Relaxed point defects in Cu2MgSnSe4 (I-42m)

Each is one defect in a periodic cell, named by the atoms that it adds and removes. Nearby atoms may have rearranged, and its site needn't be the most stable one. Unless it was free, the lattice is the bulk crystal's, which may come from another functional.

Cu in place of one Se atom (Cu13Mg6Se23Sn6, charge -3), relaxed in r2SCAN+rVV10:
48
Lattice="2.887 -8.661 -5.6838 2.887 8.661 -5.6838 8.661 -2.887 5.6838" pbc="T T T"
Mg 6.21 0.31 -10.617
Cu 8.388 -0.303 -8.782
Cu 5.711 -2.911 -8.638
Cu 5.388 2.809 -8.484
Se 4.332 -4.3 -7.267
Se 7.126 -1.568 -7.216
Se 4.155 1.341 -7.148
Mg 8.826 -2.814 -5.778
Mg 2.918 -2.932 -5.675
Sn 5.754 -0.051 -5.647
Sn 5.679 -5.835 -5.524
Se 7.442 -4.226 -4.296
Se 10.173 -1.354 -4.204
Se 4.36 4.4 -4.226
Se 12.969 -4.273 -4.148
Se 7.218 1.454 -4.133
Se 4.291 -1.475 -4.045
Cu 4.69 -6.761 -3.325
Cu 5.885 -2.961 -2.982
Cu 8.575 -5.824 -2.905
Cu 11.433 -2.943 -2.887
Cu 8.683 -0.005 -2.857
Cu 5.744 2.953 -2.903
Cu 2.862 0.006 -2.745
Se 4.536 -4.721 -1.951
Se 6.886 -7.247 -1.879
Se 10.059 -4.43 -1.558
Se 7.192 -1.451 -1.576
Se 4.367 1.489 -1.562
Se 10.11 1.474 -1.566
Se 7.298 4.329 -1.645
Se 1.186 -1.092 -1.404
Se 10.435 -10.324 -1.343
Sn 2.881 -2.907 -0.422
Sn 8.72 -8.615 -0.301
Mg 5.789 -5.853 -0.085
Sn 8.673 -2.891 -0.036
Mg 5.694 -0.02 -0.005
Sn 8.638 2.887 0.038
Mg 11.51 0.057 0.053
Se 7.175 -4.33 1.478
Se 4.311 -1.564 1.495
Se 10.098 -1.448 1.545
Se 10.042 -7.145 1.566
Se 7.193 1.35 1.585
Cu 8.679 -5.613 2.922
Cu 5.92 -2.785 2.915
Cu 8.646 -0.057 2.935

Cu in place of one Se atom (Cu13Mg6Se23Sn6, charge -2, atomic moments summing to 0.6 μB), relaxed in r2SCAN+rVV10:
48
Lattice="2.887 -8.661 -5.6838 2.887 8.661 -5.6838 8.661 -2.887 5.6838" pbc="T T T"
Mg 6.174 0.277 -10.684
Cu 8.551 -0.286 -8.708
Cu 5.725 -2.97 -8.57
Cu 5.408 2.938 -8.425
Se 7.122 -1.496 -7.276
Se 4.334 -4.358 -7.221
Se 4.185 1.358 -7.217
Mg 8.776 -2.816 -5.806
Mg 2.893 -2.921 -5.691
Sn 5.739 -0.021 -5.651
Mg 8.66 2.821 -5.702
Sn 5.656 -5.902 -5.529
Se 7.347 -4.247 -4.346
Se 10.151 -1.376 -4.221
Se 4.366 4.375 -4.204
Se 12.999 -4.322 -4.099
Se 4.279 -1.463 -4.073
Se 7.193 1.446 -4.101
Cu 4.713 -6.757 -3.292
Cu 8.57 -5.791 -2.965
Cu 5.846 -2.955 -2.991
Cu 11.436 -2.952 -2.92
Cu 8.682 -0.02 -2.865
Cu 2.842 0.002 -2.764
Cu 5.736 2.941 -2.842
Se 6.902 -7.161 -1.858
Se 4.536 -4.706 -1.908
Se 10.049 -4.414 -1.592
Se 7.193 -1.471 -1.598
Se 10.107 1.466 -1.579
Se 7.296 4.329 -1.625
Se 4.331 1.471 -1.541
Se 1.203 -1.119 -1.398
Se 10.436 -10.329 -1.348
Sn 2.878 -2.914 -0.374
Sn 8.701 -8.64 -0.307
Sn 8.67 -2.892 -0.048
Mg 5.742 -0.012 -0.015
Mg 11.527 0.052 0.025
Sn 8.664 2.89 0.027
Se 10.01 -7.135 1.539
Se 7.186 -4.314 1.494
Se 4.362 -1.562 1.483
Se 10.105 -1.447 1.519
Se 7.217 1.382 1.587
Cu 8.667 -5.619 2.921
Cu 5.919 -2.8 2.931
Cu 8.653 -0.07 2.914

Cu in place of one Mg atom (Cu13Mg5Se24Sn6, charge -1), relaxed in r2SCAN+rVV10:
48
Lattice="2.887 -8.661 -5.6838 2.887 8.661 -5.6838 8.661 -2.887 5.6838" pbc="T T T"
Cu 5.743 -2.865 -8.546
Se 4.335 -4.336 -7.246
Se 7.215 -1.45 -7.246
Se 4.325 1.439 -7.247
Sn 5.719 -5.826 -5.654
Mg 8.66 -2.902 -5.689
Cu 14.42 -2.894 -5.675
Sn 5.766 -0.01 -5.681
Mg 2.892 2.901 -5.692
Se 4.227 -7.302 -4.195
Se 13.082 -4.258 -4.188
Se 7.201 -4.344 -4.131
Se 4.309 -1.438 -4.107
Se 10.112 -1.449 -4.135
Se 7.217 1.448 -4.125
Se 4.335 4.345 -4.129
Cu 5.728 -8.629 -2.879
Cu 2.901 -5.803 -2.878
Cu 11.588 -2.923 -2.886
Cu 8.667 -0.001 -2.85
Cu 8.648 -5.784 -2.837
Cu 5.767 -2.895 -2.84
Cu 2.837 -0.028 -2.798
Cu 5.773 2.894 -2.838
Se 7.213 -7.245 -1.565
Se 4.306 -4.338 -1.568
Se 10.116 -4.334 -1.576
Se 7.219 -1.446 -1.559
Se 4.322 1.441 -1.554
Se 10.106 1.454 -1.565
Se 7.236 4.33 -1.56
Se 10.192 -10.19 -1.494
Se 1.352 -1.365 -1.483
Sn 8.712 -8.704 -0.035
Mg 5.776 -5.775 -0.023
Mg 11.547 -5.789 -0.001
Sn 8.676 -2.893 0.001
Sn 2.856 -2.837 -0.031
Mg 5.775 0.007 0.009
Sn 8.704 2.922 0.035
Se 10.092 -7.213 1.564
Se 7.212 -4.328 1.553
Se 4.329 -1.439 1.567
Se 10.113 -1.436 1.559
Se 7.232 1.446 1.569
Cu 8.692 -5.736 2.86
Cu 5.801 -2.845 2.86
Cu 8.64 -0.034 2.871

Cu in place of one Sn atom (Cu13Mg6Se24Sn5, charge -3), relaxed in r2SCAN+rVV10:
48
Lattice="2.887 -8.661 -5.6838 2.887 8.661 -5.6838 8.661 -2.887 5.6838" pbc="T T T"
Mg 5.773 0 -11.28
Cu 5.839 -2.846 -8.462
Cu 8.617 -0.065 -8.479
Cu 5.69 2.882 -8.447
Se 4.325 -4.317 -7.248
Se 7.133 -1.353 -7.16
Se 4.434 1.355 -7.148
Mg 8.572 -2.792 -5.764
Mg 2.983 2.788 -5.754
Sn 5.774 -5.782 -5.687
Cu 5.778 -0.012 -5.664
Sn 11.541 0.016 -5.657
Sn 5.779 5.736 -5.677
Mg 2.979 -2.782 -5.648
Mg 8.56 2.771 -5.632
Se 4.401 -1.359 -4.208
Se 7.131 1.342 -4.206
Se 4.332 -7.184 -4.071
Se 7.216 -4.309 -4.137
Se 12.976 -4.333 -4.054
Se 10.09 -1.452 -4.134
Se 4.312 4.321 -4.121
Cu 8.649 -5.766 -2.854
Cu 5.704 -2.842 -2.908
Cu 2.92 -0.067 -2.889
Cu 8.611 0.036 -2.904
Cu 5.84 2.851 -2.926
Cu 11.592 -2.797 -2.78
Cu 11.55 2.872 -2.818
Cu 8.648 5.762 -2.837
Se 7.217 -7.223 -1.572
Se 4.352 -4.34 -1.555
Se 10.11 -4.326 -1.573
Se 7.229 -1.476 -1.603
Se 4.32 1.454 -1.611
Se 10.115 -10.122 -1.534
Se 1.429 -1.428 -1.512
Se 10.115 1.388 -1.547
Se 7.182 4.334 -1.545
Mg 5.778 -0.004 -0.087
Sn 8.651 -2.905 0.009
Sn 8.694 2.903 -0.018
Se 10.141 -7.175 1.533
Se 4.349 -1.422 1.526
Se 7.201 1.434 1.521
Se 7.185 -4.379 1.555
Se 10.112 -1.448 1.563
Cu 8.663 -0.003 2.835

Cu in place of one Sn atom (Cu13Mg6Se24Sn5, charge -2, atomic moments summing to 0.9 μB), relaxed in r2SCAN+rVV10:
48
Lattice="2.887 -8.661 -5.6838 2.887 8.661 -5.6838 8.661 -2.887 5.6838" pbc="T T T"
Mg 5.774 0.002 -11.295
Cu 5.84 -2.84 -8.476
Cu 8.609 -0.062 -8.486
Cu 5.695 2.875 -8.458
Se 4.33 -4.319 -7.254
Se 7.109 -1.332 -7.172
Se 4.448 1.34 -7.171
Sn 5.778 -5.775 -5.699
Mg 8.565 -2.782 -5.744
Cu 5.771 -0.004 -5.669
Mg 2.988 2.782 -5.737
Sn 5.778 5.749 -5.673
Mg 2.969 -2.8 -5.648
Mg 8.578 2.791 -5.63
Se 4.406 -1.365 -4.216
Se 7.139 1.349 -4.208
Se 4.339 -7.176 -4.088
Se 7.205 -4.308 -4.138
Se 12.967 -4.343 -4.08
Se 10.098 -1.441 -4.127
Se 4.323 4.322 -4.112
Cu 8.643 -5.763 -2.858
Cu 5.698 -2.853 -2.898
Cu 2.925 -0.072 -2.882
Cu 8.611 0.034 -2.895
Cu 5.845 2.853 -2.912
Cu 11.594 -2.806 -2.79
Cu 11.55 2.869 -2.816
Cu 8.652 5.757 -2.837
Se 7.216 -7.224 -1.569
Se 10.106 -4.328 -1.572
Se 7.223 -1.476 -1.593
Se 4.322 1.451 -1.605
Se 10.114 -10.117 -1.54
Se 4.341 -4.337 -1.547
Se 1.434 -1.433 -1.518
Se 10.118 1.39 -1.544
Se 7.183 4.341 -1.539
Mg 5.772 -0.005 -0.069
Sn 8.66 -8.644 0.017
Sn 8.652 -2.904 0.004
Sn 8.679 2.889 -0.018
Se 10.133 -7.187 1.544
Se 4.341 -1.425 1.547
Se 7.202 1.436 1.531
Se 7.2 -4.366 1.56
Se 10.115 -1.462 1.561
Cu 8.669 -0.005 2.83

Mg in place of one Se atom (Cu12Mg7Se23Sn6, charge +2), relaxed in r2SCAN+rVV10:
48
Lattice="2.887 -8.661 -5.6838 2.887 8.661 -5.6838 8.661 -2.887 5.6838" pbc="T T T"
Mg 6.665 0.927 -9.077
Cu 5.732 -2.971 -8.564
Cu 9.001 -0.237 -8.188
Cu 5.492 3.241 -8.181
Se 7.121 -1.347 -7.368
Se 4.393 1.348 -7.368
Se 4.414 -4.389 -7.144
Mg 2.947 -2.862 -5.764
Mg 2.921 2.909 -5.751
Mg 8.586 -2.947 -5.747
Sn 11.526 -0.023 -5.652
Sn 5.795 0.028 -5.551
Mg 8.677 2.918 -5.552
Sn 5.758 5.75 -5.626
Sn 5.468 -6.062 -5.382
Se 7.122 -4.374 -4.22
Se 13.041 -4.345 -4.23
Se 10.039 -1.462 -4.154
Se 4.332 -1.443 -4.1
Se 4.34 4.282 -4.094
Se 7.198 1.497 -4.007
Cu 11.504 -2.954 -2.986
Cu 8.605 -5.698 -2.916
Cu 5.818 -2.898 -2.888
Cu 2.999 0.113 -2.865
Cu 8.675 0.009 -2.826
Cu 5.736 2.912 -2.687
Se 10.19 -9.958 -1.561
Se 10.113 -4.336 -1.604
Se 7.234 -1.453 -1.572
Se 1.607 -1.385 -1.569
Se 10.114 1.491 -1.568
Se 7.294 4.358 -1.554
Se 7.244 -7.117 -1.499
Se 4.408 -4.304 -1.509
Se 4.258 1.518 -1.422
Mg 10.774 4.98 -0.965
Mg 5.779 0.019 -0.068
Sn 8.737 -2.841 -0.027
Sn 8.553 2.776 0.059
Se 10.11 -7.16 1.514
Se 4.382 -1.443 1.544
Se 10.178 -1.402 1.535
Se 7.3 -4.258 1.612
Se 7.15 1.397 1.636
Cu 8.798 0.09 2.797
Cu 8.751 -5.725 2.914
Cu 5.85 -2.796 2.907

Mg in place of one Se atom (Cu12Mg7Se23Sn6, charge -2), relaxed in r2SCAN+rVV10:
48
Lattice="2.887 -8.661 -5.6838 2.887 8.661 -5.6838 8.661 -2.887 5.6838" pbc="T T T"
Cu 5.738 -2.896 -8.659
Cu 8.921 -0.48 -8.261
Cu 5.286 2.999 -8.288
Se 4.375 -4.314 -7.285
Se 7.127 -1.531 -7.224
Se 4.145 1.347 -7.118
Mg 8.795 -2.845 -5.777
Mg 2.939 -2.924 -5.732
Mg 8.657 2.821 -5.673
Sn 5.693 -5.886 -5.582
Sn 5.735 -0.042 -5.579
Mg 2.86 2.99 -5.62
Mg 3.021 -8.393 -5.291
Se 7.391 -4.26 -4.312
Se 12.973 -4.269 -4.151
Se 10.135 -1.398 -4.164
Se 4.393 4.443 -4.235
Se 7.207 1.45 -4.079
Se 4.273 -1.513 -4.036
Mg 4.514 -7.13 -3.18
Cu 8.614 -5.799 -2.958
Cu 5.847 -3.012 -2.98
Cu 11.457 -2.944 -2.885
Cu 5.755 3.001 -2.887
Cu 2.852 0.023 -2.811
Cu 8.677 -0.011 -2.835
Se 4.539 -4.793 -1.91
Se 7.086 -7.204 -1.694
Se 7.3 4.358 -1.651
Se 10.068 -4.422 -1.58
Se 7.182 -1.491 -1.617
Se 4.355 1.498 -1.636
Se 10.106 1.475 -1.576
Se 10.305 -10.192 -1.509
Se 1.173 -1.09 -1.508
Sn 2.875 -2.855 -0.444
Sn 8.734 -8.655 -0.126
Sn 8.671 -2.891 -0.058
Mg 5.728 0.016 -0.092
Sn 8.64 2.903 0.02
Se 4.36 -1.508 1.424
Se 7.177 -4.307 1.479
Se 10.092 -1.431 1.505
Se 7.18 1.365 1.53
Se 10.056 -7.091 1.559
Cu 5.861 -2.783 2.832
Cu 8.684 0.011 2.844
Cu 8.64 -5.623 2.896

Mg in place of one Se atom (Cu12Mg7Se23Sn6, charge -1, atomic moments summing to 0.4 μB), loosely relaxed in r2SCAN+rVV10:
48
Lattice="2.887 -8.661 -5.6838 2.887 8.661 -5.6838 8.661 -2.887 5.6838" pbc="T T T"
Mg 5.825 0.17 -11.05
Cu 5.753 -2.933 -8.607
Cu 5.315 3.051 -8.26
Cu 9.048 -0.483 -8.182
Se 7.123 -1.426 -7.295
Se 4.384 -4.346 -7.238
Se 4.178 1.35 -7.174
Mg 8.731 -2.84 -5.808
Mg 2.924 -2.918 -5.729
Sn 5.661 -5.959 -5.589
Sn 5.721 -0.021 -5.57
Mg 8.66 2.842 -5.635
Mg 2.867 2.979 -5.643
Se 7.315 -4.297 -4.362
Se 10.107 -1.412 -4.177
Se 4.385 4.428 -4.225
Se 12.947 -4.336 -4.104
Se 7.2 1.452 -4.065
Se 4.267 -1.502 -4.046
Mg 4.602 -7.134 -3.11
Cu 8.627 -5.765 -3.011
Cu 5.828 -3.013 -3.001
Cu 11.436 -2.941 -2.888
Cu 5.75 2.995 -2.873
Cu 2.856 0.038 -2.824
Cu 8.661 -0.025 -2.831
Se 4.562 -4.803 -1.908
Se 7.115 -7.14 -1.683
Se 10.055 -4.413 -1.583
Se 7.176 -1.514 -1.629
Se 4.346 1.496 -1.619
Se 10.1 1.469 -1.587
Se 7.287 4.372 -1.648
Se 10.29 -10.168 -1.51
Se 1.207 -1.118 -1.513
Sn 2.89 -2.867 -0.407
Sn 8.708 -8.655 -0.118
Sn 8.669 -2.884 -0.054
Mg 5.764 0.024 -0.097
Sn 8.643 2.907 -0.016
Se 4.374 -1.479 1.424
Se 7.184 -4.287 1.501
Se 10.097 -1.426 1.5
Se 7.217 1.4 1.517
Se 10.042 -7.103 1.557
Cu 5.845 -2.771 2.839
Cu 8.698 0.022 2.838
Cu 8.637 -5.633 2.896

Mg in place of one Cu atom (Cu11Mg7Se24Sn6, charge +1), loosely relaxed in r2SCAN+rVV10:
48
Lattice="2.887 -8.661 -5.6838 2.887 8.661 -5.6838 8.661 -2.887 5.6838" pbc="T T T"
Cu 5.757 -2.893 -8.54
Cu 8.668 -0.029 -8.48
Se 4.321 -4.341 -7.268
Se 7.209 -1.466 -7.251
Se 4.266 1.376 -7.163
Sn 5.813 -5.745 -5.73
Mg 8.667 -2.898 -5.682
Sn 11.511 -0.043 -5.728
Sn 5.82 -0.041 -5.636
Mg 8.705 2.869 -5.629
Sn 5.759 5.802 -5.63
Se 4.383 -7.294 -4.213
Se 7.217 -4.337 -4.115
Se 13 -4.329 -4.138
Se 4.319 -1.449 -4.119
Se 10.092 -1.433 -4.112
Se 7.222 1.45 -4.096
Se 4.336 4.325 -4.098
Cu 11.529 -2.909 -2.892
Cu 5.819 -2.85 -2.879
Mg 2.886 -5.774 -2.845
Cu 8.648 -5.789 -2.844
Cu 2.894 0.006 -2.846
Cu 8.663 0.014 -2.825
Cu 5.783 2.888 -2.826
Cu 11.521 2.907 -2.798
Cu 8.646 5.77 -2.839
Se 10.101 -10.103 -1.589
Se 7.203 -7.212 -1.56
Se 10.08 -4.324 -1.593
Se 1.477 -1.468 -1.587
Se 7.227 -1.433 -1.555
Se 4.337 1.435 -1.572
Se 7.222 4.329 -1.556
Se 4.412 -4.272 -1.485
Se 10.111 1.437 -1.542
Mg 11.563 -5.731 -0.066
Sn 8.662 -2.888 0
Mg 5.774 -0.002 -0.002
Sn 8.65 2.881 0.006
Mg 11.51 0.011 0.056
Se 10.038 -7.147 1.475
Se 7.225 -4.312 1.585
Se 10.089 -1.459 1.586
Se 4.337 -1.435 1.579
Se 7.206 1.446 1.561
Cu 8.651 0.006 2.82
Mg 8.638 -2.934 5.608

Sn in place of one Se atom (Cu12Mg6Se23Sn7, charge -2), loosely relaxed in r2SCAN+rVV10:
48
Lattice="2.887 -8.661 -5.6838 2.887 8.661 -5.6838 8.661 -2.887 5.6838" pbc="T T T"
Cu 5.738 -2.911 -8.659
Cu 5.262 2.785 -8.541
Cu 8.699 -0.238 -8.252
Se 4.386 -4.292 -7.222
Se 7.11 -1.58 -7.182
Se 4.13 1.315 -7.131
Mg 8.831 -2.8 -5.773
Sn 5.85 -5.802 -5.63
Mg 2.966 -2.899 -5.63
Mg 14.322 -2.753 -5.597
Sn 5.76 -0.028 -5.625
Mg 2.859 2.957 -5.61
Se 7.467 -4.267 -4.262
Se 7.264 1.479 -4.181
Se 4.371 4.427 -4.234
Se 12.919 -4.316 -4.135
Se 10.131 -1.367 -4.121
Se 4.341 -1.451 -4.014
Sn 4.423 -7.205 -3.715
Cu 5.836 -3.057 -2.979
Cu 5.794 2.969 -2.983
Cu 8.646 -5.818 -2.867
Cu 11.407 -2.963 -2.867
Cu 2.88 0.038 -2.762
Cu 8.601 -0.003 -2.806
Cu 11.484 3.104 -2.673
Se 4.428 -4.885 -2.144
Se 7.268 4.351 -1.659
Se 10.093 -10.061 -1.562
Se 7.251 -7.31 -1.59
Se 7.151 -1.514 -1.584
Se 4.425 1.513 -1.631
Se 10.082 1.463 -1.556
Se 10.077 -4.42 -1.502
Se 1.394 -1.264 -1.404
Mg 5.771 -5.803 -0.185
Sn 3.173 -2.92 -0.218
Sn 8.662 -2.882 0.001
Mg 5.736 0.016 -0.016
Sn 8.611 2.901 -0.018
Sn 8.771 -8.532 0.065
Se 7.149 -4.348 1.461
Se 7.232 1.41 1.544
Se 10.089 -1.44 1.587
Se 4.347 -1.333 1.605
Se 10.054 -6.974 1.695
Cu 5.794 -2.839 2.751
Cu 8.703 0.035 2.898

Sn in place of one Se atom (Cu12Mg6Se23Sn7, charge -1, atomic moments summing to 0.7 μB), relaxed in r2SCAN+rVV10:
48
Lattice="2.887 -8.661 -5.6838 2.887 8.661 -5.6838 8.661 -2.887 5.6838" pbc="T T T"
Cu 5.75 -2.903 -8.657
Cu 5.251 2.871 -8.389
Cu 8.757 -0.222 -8.234
Se 4.394 -4.293 -7.241
Se 7.117 -1.539 -7.211
Se 4.12 1.31 -7.106
Mg 8.8 -2.822 -5.782
Mg 2.966 -2.898 -5.663
Sn 5.84 -5.789 -5.646
Mg 14.358 -2.858 -5.611
Sn 5.76 -0.034 -5.61
Mg 2.852 2.971 -5.597
Se 7.436 -4.269 -4.259
Se 4.393 4.443 -4.24
Se 12.91 -4.328 -4.13
Se 10.113 -1.387 -4.124
Se 7.243 1.466 -4.145
Se 4.331 -1.467 -4.02
Sn 4.372 -7.174 -3.696
Cu 5.827 -3.051 -2.967
Cu 5.79 2.984 -2.96
Cu 8.665 -5.801 -2.889
Cu 11.415 -2.955 -2.866
Cu 2.887 0.04 -2.781
Cu 8.602 -0.012 -2.799
Cu 11.469 3.046 -2.761
Se 4.45 -4.855 -2.041
Se 7.278 4.366 -1.662
Se 7.288 -7.263 -1.557
Se 7.159 -1.522 -1.587
Se 4.409 1.517 -1.634
Se 10.085 1.451 -1.564
Se 10.158 -10.07 -1.543
Se 10.076 -4.411 -1.511
Se 1.385 -1.316 -1.491
Sn 3.137 -2.909 -0.246
Mg 5.788 -5.822 -0.096
Sn 8.744 -8.623 0.036
Sn 8.667 -2.88 -0.002
Mg 5.756 0.029 -0.049
Sn 8.614 2.895 -0.032
Se 7.135 -4.295 1.492
Se 7.23 1.412 1.532
Se 10.037 -7.059 1.614
Se 10.09 -1.44 1.582
Se 4.333 -1.325 1.563
Cu 5.792 -2.762 2.791
Cu 8.71 0.046 2.872

Sn in place of one Cu atom (Cu11Mg6Se24Sn7, charge +3), loosely relaxed in r2SCAN+rVV10:
48
Lattice="2.887 -8.661 -5.6838 2.887 8.661 -5.6838 8.661 -2.887 5.6838" pbc="T T T"
Cu 5.75 -2.906 -8.542
Sn 5.777 2.874 -8.505
Cu 8.701 -0.048 -8.443
Se 4.301 -4.348 -7.289
Se 7.211 -1.484 -7.261
Se 4.21 1.321 -7.157
Sn 5.86 -5.674 -5.777
Mg 2.95 -2.82 -5.767
Sn 11.472 -0.122 -5.772
Mg 8.677 -2.911 -5.681
Sn 5.883 -0.088 -5.595
Mg 8.741 2.824 -5.604
Sn 5.701 5.851 -5.573
Se 4.424 -7.32 -4.218
Se 7.239 -4.346 -4.096
Se 12.99 -4.345 -4.133
Se 4.308 -1.433 -4.109
Se 10.064 -1.427 -4.092
Se 7.199 1.48 -4.08
Se 4.339 4.307 -4.073
Cu 8.69 -5.787 -2.857
Cu 11.491 -2.938 -2.916
Cu 5.848 -2.827 -2.924
Cu 2.881 0.011 -2.847
Cu 8.628 0.026 -2.832
Cu 5.774 2.886 -2.774
Cu 11.492 2.93 -2.776
Cu 8.671 5.77 -2.817
Se 10.136 -10.089 -1.62
Se 7.24 -7.195 -1.57
Se 10.083 -4.329 -1.578
Se 1.472 -1.454 -1.594
Se 7.209 -1.43 -1.558
Se 4.317 1.422 -1.571
Se 10.086 1.438 -1.554
Se 7.231 4.338 -1.561
Se 4.457 -4.213 -1.483
Mg 11.464 5.691 -0.096
Sn 8.66 -2.873 -0.012
Mg 5.775 0.014 0.001
Sn 8.634 2.884 -0.001
Mg 11.463 0.071 0.079
Se 10.004 -7.138 1.48
Se 7.233 -4.306 1.568
Se 10.102 -1.475 1.567
Se 4.356 -1.433 1.59
Se 7.216 1.445 1.551
Cu 8.671 0 2.764

Sn in place of one Cu atom (Cu11Mg6Se24Sn7, charge +2, atomic moments summing to 0.7 μB), loosely relaxed in r2SCAN+rVV10:
48
Lattice="2.887 -8.661 -5.6838 2.887 8.661 -5.6838 8.661 -2.887 5.6838" pbc="T T T"
Cu 5.751 -2.898 -8.545
Sn 5.774 2.869 -8.515
Cu 8.686 -0.059 -8.447
Se 4.312 -4.35 -7.289
Se 7.196 -1.476 -7.252
Se 4.137 1.258 -7.071
Sn 5.852 -5.721 -5.784
Sn 11.465 -0.06 -5.772
Mg 8.668 -2.899 -5.681
Sn 5.838 -0.083 -5.591
Mg 8.738 2.846 -5.567
Sn 5.747 5.849 -5.577
Se 4.48 -7.405 -4.312
Se 7.22 -4.345 -4.121
Se 13 -4.334 -4.145
Se 4.307 -1.473 -4.103
Se 10.082 -1.422 -4.113
Se 7.207 1.455 -4.08
Se 4.351 4.327 -4.082
Cu 8.643 -5.806 -2.867
Cu 11.489 -2.945 -2.926
Cu 5.863 -2.825 -2.899
Cu 2.901 0.002 -2.844
Cu 8.663 0.028 -2.832
Cu 5.792 2.901 -2.804
Cu 11.488 2.92 -2.768
Cu 8.668 5.778 -2.808
Se 10.115 -10.071 -1.6
Se 7.179 -7.187 -1.573
Se 10.048 -4.338 -1.611
Se 1.496 -1.483 -1.602
Se 7.243 -1.416 -1.555
Se 4.353 1.426 -1.596
Se 7.229 4.343 -1.556
Se 10.1 1.436 -1.53
Se 4.529 -4.166 -1.394
Mg 11.589 -5.7 -0.113
Mg 11.483 5.684 -0.133
Sn 8.666 -2.882 -0.006
Mg 5.78 0.005 -0.007
Sn 8.636 2.887 0.005
Mg 11.472 0.05 0.108
Se 9.941 -7.051 1.398
Se 7.236 -4.288 1.6
Se 10.091 -1.479 1.598
Se 4.372 -1.421 1.605
Se 7.206 1.446 1.554
Cu 8.66 0.006 2.781

Sn in place of one Mg atom (Cu24Mg11Se48Sn13, charge +2), relaxed in r2SCAN+rVV10:
96
Lattice="-8.661 -8.661 -5.6838 8.661 -8.661 -5.6838 5.774 -5.774 11.3677" pbc="T T T"
Se 1.467 -15.857 -9.758
Cu -0.002 -14.431 -8.488
Se 1.465 -12.99 -7.247
Mg 2.883 -14.439 -5.665
Sn -0.011 -11.558 -5.685
Sn 5.723 -11.599 -5.747
Mg -2.863 -8.663 -5.677
Mg 2.854 -8.665 -5.68
Sn 8.658 -8.667 -5.679
Se 4.314 -18.769 -4.113
Se 1.444 -15.882 -4.109
Se -1.445 -12.996 -4.116
Se 4.341 -12.988 -4.098
Se -4.327 -10.088 -4.103
Se 1.438 -10.122 -4.123
Se 7.186 -10.129 -4.073
Se -1.435 -7.221 -4.114
Se 4.321 -7.238 -4.104
Cu -2.88 -5.783 -2.85
Cu 2.882 -17.323 -2.837
Cu 5.768 -14.453 -2.836
Cu 0.001 -14.438 -2.845
Cu -2.882 -11.551 -2.839
Cu 2.875 -11.561 -2.845
Cu 8.665 -11.558 -2.814
Cu -5.773 -8.671 -2.802
Cu 0.002 -8.675 -2.849
Cu 5.758 -8.658 -2.798
Cu 2.877 -5.791 -2.83
Se 4.317 -15.879 -1.557
Se 1.437 -12.996 -1.567
Se 7.204 -12.999 -1.561
Se -1.443 -10.109 -1.57
Se 4.324 -10.127 -1.561
Se -4.332 -7.205 -1.556
Se 1.435 -7.231 -1.566
Se -1.427 -4.337 -1.579
Se 4.322 -4.33 -1.572
Se 10.099 -10.107 -1.546
Se 7.218 -7.22 -1.546
Mg 5.774 -17.298 -0.002
Sn 2.88 -14.426 0.006
Sn 8.672 -14.44 -0.006
Mg 5.771 -11.553 0.015
Mg 0.011 -11.54 -0.007
Sn -2.889 -8.682 -0.004
Sn 2.892 -8.655 0.001
Sn 8.658 -8.663 0.025
Mg -0.005 -5.804 -0.002
Mg 5.773 -5.773 0.014
Sn 2.93 -2.937 0.065
Se -1.448 -12.998 1.545
Se 4.352 -18.764 1.579
Se 1.448 -15.903 1.565
Se 7.218 -15.866 1.56
Se 4.332 -13.001 1.572
Se 10.099 -12.982 1.569
Se 1.451 -10.105 1.558
Se 7.214 -10.109 1.576
Se -1.462 -7.224 1.557
Se 4.33 -7.217 1.566
Se 1.422 -4.344 1.576
Cu 8.657 -17.314 2.823
Cu 0.01 -14.43 2.809
Cu 5.778 -14.439 2.845
Cu 11.536 -14.448 2.813
Cu -2.889 -11.556 2.811
Cu 2.892 -11.551 2.831
Cu 8.645 -11.557 2.846
Cu -0.01 -8.667 2.819
Cu 5.767 -8.668 2.84
Cu 2.879 -5.792 2.849
Cu 2.901 -17.328 2.854
Se 4.333 -15.877 4.118
Se 10.089 -15.863 4.107
Se 1.455 -13.011 4.106
Se 7.207 -12.988 4.13
Se 12.959 -12.975 4.082
Se -1.466 -10.102 4.102
Se 4.319 -10.103 4.117
Se 10.105 -10.118 4.101
Se 1.432 -7.235 4.114
Se 7.217 -7.223 4.104
Se 4.323 -4.334 4.11
Sn 0.044 -11.506 5.615
Sn 5.761 -11.539 5.684
Sn 11.496 -11.502 5.748
Mg 2.888 -8.662 5.678
Mg 8.656 -8.656 5.67
Sn 5.777 -5.777 5.655
Mg 2.893 -2.9 5.686
Se 7.236 -10.108 7.245
Se 4.337 -7.213 7.234
Se 1.436 -10.116 7.255
Cu 5.774 -8.666 8.493
Se 7.241 -7.24 9.76
